Relaxed structures from a DFT study of the gas-phase protolysis Zn(CH3)2 + HI → Zn(CH3)I + CH4

They can include metastable forms and fragments. Learned potentials proposed many of the starting structures.

A free molecule (1 C, 3 H, 1 I and 1 Zn atoms, singlet), relaxed in ωB97X-D3(BJ):
6
pbc="F F F"
Zn -0.96 0.322 0.382
C 0.756 -0.254 -0.304
H 0.628 -0.879 -1.201
H 1.378 0.614 -0.575
H 1.299 -0.843 0.452
I -3.101 1.041 1.247
